Relaxed point defects in Ga2MgGeN4 (Pmn21)

Each is one defect in a periodic cell, named by the atoms that it adds and removes. Nearby atoms may have rearranged, and its site needn't be the most stable one. Unless it was free, the lattice is the bulk crystal's, which may come from another functional.

Ge in place of one Ga atom (Ga39Ge21Mg20N80, charge +1), relaxed in r2SCAN:
160
Lattice="12.949 0 0 6.4745 -5.5063 -10.357 6.4745 11.0127 -5.1785" pbc="T T T"
N 16.18 4.475 -13.657
N 22.661 4.467 -13.657
N 11.434 1.844 -13.588
N 14.463 1.845 -13.587
N 17.906 1.847 -13.589
N 20.937 1.847 -13.59
N 12.949 4.666 -13.486
N 19.421 4.668 -13.478
Mg 16.185 0.906 -12.974
Mg 22.659 0.911 -12.981
Mg 16.196 6.41 -12.961
Mg 22.655 6.411 -12.973
Ge 12.948 0.965 -12.941
Ge 19.424 0.973 -12.943
Ga 11.332 3.669 -12.945
Ga 14.56 3.669 -12.94
Ga 17.812 3.675 -12.943
Ga 21.035 3.677 -12.945
Ge 12.932 6.456 -12.948
Ge 19.424 6.468 -12.941
N 12.948 1.041 -11.067
N 19.425 1.042 -11.069
N 19.424 6.548 -11.069
N 12.959 6.553 -11.086
N 8.2 -1.897 -10.983
N 11.225 -1.842 -11.001
N 14.675 -1.846 -10.999
N 17.705 -1.845 -10.998
N 11.227 3.659 -11
N 14.67 3.662 -10.998
N 17.7 3.663 -10.998
N 21.147 3.662 -10.998
N 9.701 0.826 -10.892
N 16.186 0.837 -10.887
N 9.716 6.344 -10.889
N 16.184 6.345 -10.891
Ge 8.099 -3.672 -10.36
Ga 14.576 -3.674 -10.357
Ge 16.185 -0.963 -10.351
Mg 12.957 -0.903 -10.386
Mg 19.411 -0.892 -10.388
Ga 11.325 1.83 -10.355
Ga 14.573 1.832 -10.352
Ga 17.797 1.832 -10.354
Ga 21.046 1.837 -10.354
Ge 9.713 4.541 -10.352
Ge 16.185 4.54 -10.351
Mg 12.949 4.599 -10.384
Mg 19.424 4.601 -10.384
Ga 11.325 7.339 -10.36
Ga 14.578 7.337 -10.352
Ga 17.8 7.336 -10.356
Ga 21.051 7.336 -10.358
Ga 11.339 -3.657 -10.348
Ga 17.784 -3.661 -10.349
Ge 9.731 -0.959 -10.342
N 7.985 -3.66 -8.471
N 9.713 -1.042 -8.476
N 16.187 -1.043 -8.477
N 9.712 4.466 -8.478
N 16.185 4.467 -8.479
N 11.429 -3.662 -8.411
N 14.461 -3.663 -8.411
N 17.911 -3.66 -8.412
N 7.99 1.845 -8.408
N 11.433 1.843 -8.409
N 14.462 1.845 -8.405
N 17.908 1.844 -8.407
N 11.434 7.355 -8.413
N 14.462 7.353 -8.411
N 17.907 7.352 -8.411
N 20.936 7.352 -8.41
N 6.476 -0.838 -8.307
N 12.947 -0.839 -8.299
N 12.948 4.673 -8.299
N 19.423 4.67 -8.297
Ga 8.084 -1.807 -7.769
Ga 11.344 -1.831 -7.76
Ga 14.559 -1.832 -7.767
Ga 17.81 -1.825 -7.764
Mg 9.713 0.915 -7.791
Mg 16.185 0.908 -7.796
Ge 6.474 0.971 -7.763
Ge 12.947 0.964 -7.763
Ga 8.087 3.678 -7.767
Ga 11.338 3.676 -7.768
Ga 14.559 3.678 -7.769
Ga 17.811 3.677 -7.767
Mg 9.711 6.413 -7.8
Mg 16.184 6.413 -7.795
Ge 12.946 6.474 -7.763
Ge 19.422 6.472 -7.763
Ga 8.087 9.176 -7.771
Ga 11.336 9.185 -7.773
Ga 14.559 9.182 -7.767
Ga 17.803 9.178 -7.769
N 6.477 1.041 -5.889
N 12.95 1.039 -5.885
N 6.472 6.549 -5.889
N 12.942 6.558 -5.889
N 8.199 -1.851 -5.834
N 4.754 -1.843 -5.821
N 11.228 -1.845 -5.818
N 14.672 -1.845 -5.82
N 8.199 3.663 -5.819
N 11.229 3.662 -5.817
N 14.669 3.665 -5.818
N 17.701 3.663 -5.817
N 8.188 9.168 -5.822
N 11.214 9.191 -5.821
N 14.67 9.173 -5.821
N 17.699 9.171 -5.823
N 9.714 0.838 -5.706
N 16.188 0.838 -5.707
N 9.71 6.348 -5.711
N 16.183 6.345 -5.707
Ge 9.714 -0.965 -5.178
Ge 16.186 -0.966 -5.177
Mg 6.477 -0.906 -5.207
Mg 12.951 -0.908 -5.205
Ga 4.852 1.833 -5.18
Ga 8.101 1.833 -5.177
Ga 11.325 1.833 -5.177
Ga 14.578 1.832 -5.192
Ge 9.713 4.543 -5.175
Ge 16.186 4.543 -5.176
Mg 6.476 4.601 -5.209
Mg 12.946 4.608 -5.209
Ga 8.096 7.331 -5.176
Ga 11.318 7.344 -5.179
Ga 14.571 7.341 -5.18
Ga 17.795 7.335 -5.179
Ge 9.693 10.034 -5.166
Ge 16.185 10.046 -5.173
Mg 6.466 10.084 -5.208
Mg 12.949 10.106 -5.206
N 3.234 -1.039 -3.299
N 9.708 -1.042 -3.305
N 9.714 4.466 -3.299
N 16.183 4.465 -3.293
N 4.96 1.846 -3.227
N 7.989 1.844 -3.228
N 11.442 1.843 -3.217
N 14.471 1.845 -3.233
N 6.474 -0.837 -3.121
N 12.947 -0.833 -3.107
N 6.475 4.669 -3.12
N 12.953 4.669 -3.111
Mg 3.243 0.905 -2.646
Mg 9.71 0.903 -2.624
Ge 6.475 0.965 -2.587
Ge 12.96 0.966 -2.606
Ga 4.867 3.679 -2.596
Ga 8.087 3.677 -2.59
Ga 11.335 3.68 -2.59
Ga 14.558 3.676 -2.617
N 6.465 1.041 -0.71
N 12.999 1.063 -0.694
N 9.723 0.838 -0.535
N 3.182 0.869 -0.52

Ga in place of one Ge atom (Ga41Ge19Mg20N80, charge -1), relaxed in r2SCAN:
160
Lattice="12.949 0 0 6.4745 -5.5063 -10.357 6.4745 11.0127 -5.1785" pbc="T T T"
N 16.184 4.459 -13.652
N 22.663 4.46 -13.653
N 11.426 1.82 -13.583
N 14.47 1.821 -13.583
N 17.908 1.842 -13.586
N 20.938 1.842 -13.587
N 12.948 4.606 -13.484
N 19.423 4.669 -13.472
Mg 16.188 0.903 -12.971
Mg 22.657 0.902 -12.971
Ga 11.358 3.671 -12.951
Ga 14.538 3.671 -12.952
Mg 16.166 6.416 -12.972
Mg 22.68 6.417 -12.972
Ge 12.948 0.957 -12.941
Ge 19.423 0.964 -12.941
Ga 17.807 3.676 -12.945
Ga 21.04 3.676 -12.946
Ga 12.948 6.465 -12.937
Ge 19.423 6.474 -12.94
N 12.95 1.037 -11.064
N 19.424 1.038 -11.066
N 19.424 6.55 -11.065
N 8.2 -1.836 -11.006
N 11.226 -1.846 -10.994
N 14.674 -1.847 -10.994
N 17.7 -1.836 -11.006
N 11.223 3.656 -10.993
N 14.677 3.657 -10.994
N 17.705 3.662 -10.995
N 21.144 3.662 -10.996
N 12.95 6.544 -11.006
N 9.711 0.841 -10.887
N 16.188 0.841 -10.887
N 9.712 6.345 -10.879
N 16.187 6.345 -10.879
Ga 11.317 -3.68 -10.352
Ga 14.582 -3.682 -10.353
Mg 12.95 -0.91 -10.383
Mg 19.424 -0.914 -10.375
Ga 11.324 1.833 -10.355
Ga 14.576 1.834 -10.356
Ga 17.799 1.832 -10.354
Ga 21.049 1.832 -10.354
Ge 9.715 4.543 -10.354
Ge 16.185 4.543 -10.354
Mg 12.95 4.613 -10.4
Mg 19.424 4.604 -10.386
Ga 11.346 7.333 -10.356
Ga 14.554 7.334 -10.355
Ga 17.794 7.337 -10.357
Ga 21.054 7.337 -10.357
Ga 8.101 -3.669 -10.33
Ga 17.798 -3.668 -10.33
Ge 9.711 -0.961 -10.348
Ge 16.189 -0.961 -10.347
N 9.719 -1.017 -8.475
N 16.178 -1.018 -8.475
N 9.711 4.467 -8.475
N 16.187 4.467 -8.475
N 11.432 -3.664 -8.405
N 14.465 -3.664 -8.406
N 8.031 -3.635 -8.423
N 17.866 -3.634 -8.423
N 11.435 1.848 -8.405
N 14.462 1.848 -8.406
N 7.988 1.851 -8.406
N 17.91 1.85 -8.406
N 11.427 7.359 -8.392
N 14.47 7.359 -8.392
N 17.908 7.355 -8.407
N 20.937 7.355 -8.407
N 6.475 -0.829 -8.293
N 12.949 -0.838 -8.296
N 12.949 4.669 -8.293
N 19.423 4.674 -8.298
Ga 8.09 -1.848 -7.773
Ga 11.331 -1.83 -7.767
Ga 14.566 -1.831 -7.768
Ga 17.808 -1.847 -7.773
Mg 9.711 0.915 -7.793
Mg 16.187 0.915 -7.793
Ge 6.475 0.964 -7.761
Ge 12.949 0.965 -7.763
Ga 8.086 3.68 -7.768
Ga 11.339 3.68 -7.768
Ga 14.558 3.68 -7.768
Ga 17.812 3.679 -7.768
Mg 9.711 6.417 -7.798
Mg 16.185 6.417 -7.798
Ge 12.948 6.478 -7.767
Ge 19.423 6.478 -7.762
Ga 8.087 9.186 -7.764
Ga 11.334 9.186 -7.762
Ga 14.564 9.185 -7.762
Ga 17.812 9.187 -7.764
N 6.476 1.044 -5.885
N 12.95 1.041 -5.889
N 6.473 6.546 -5.887
N 12.948 6.547 -5.887
N 4.75 -1.839 -5.816
N 8.201 -1.839 -5.816
N 11.229 -1.842 -5.818
N 14.671 -1.843 -5.819
N 8.196 3.662 -5.819
N 11.226 3.662 -5.818
N 14.673 3.661 -5.818
N 17.703 3.663 -5.819
N 8.197 9.167 -5.819
N 11.228 9.171 -5.813
N 14.671 9.171 -5.813
N 17.701 9.167 -5.819
N 9.714 0.841 -5.707
N 16.187 0.841 -5.707
N 9.709 6.343 -5.71
N 16.186 6.343 -5.71
Ge 9.71 -0.966 -5.174
Ge 16.19 -0.967 -5.174
Mg 6.476 -0.912 -5.213
Mg 12.95 -0.906 -5.207
Ga 4.851 1.831 -5.176
Ga 8.101 1.83 -5.175
Ga 11.326 1.831 -5.176
Ga 14.575 1.829 -5.175
Ge 9.711 4.542 -5.174
Ge 16.187 4.542 -5.174
Mg 6.475 4.6 -5.203
Mg 12.95 4.601 -5.212
Ga 8.098 7.338 -5.171
Ga 11.322 7.338 -5.18
Ga 14.573 7.338 -5.18
Ga 17.797 7.338 -5.171
Mg 6.475 10.114 -5.179
Ge 9.71 10.05 -5.169
Mg 12.949 10.108 -5.202
Ge 16.189 10.05 -5.169
N 3.235 -1.036 -3.298
N 9.714 -1.036 -3.298
N 9.711 4.464 -3.301
N 16.185 4.463 -3.301
N 4.959 1.843 -3.229
N 7.99 1.843 -3.228
N 11.436 1.847 -3.232
N 14.462 1.846 -3.232
N 6.475 -0.836 -3.119
N 12.949 -0.835 -3.122
N 6.474 4.658 -3.117
N 12.949 4.67 -3.126
Mg 3.234 0.908 -2.616
Mg 9.716 0.908 -2.617
Ge 6.475 0.964 -2.581
Ge 12.949 0.967 -2.576
Ga 4.86 3.673 -2.585
Ga 8.088 3.673 -2.584
Ga 11.337 3.676 -2.588
Ga 14.56 3.675 -2.587
N 6.475 1.042 -0.707
N 12.949 1.047 -0.71
N 3.239 0.834 -0.541
N 9.71 0.833 -0.541
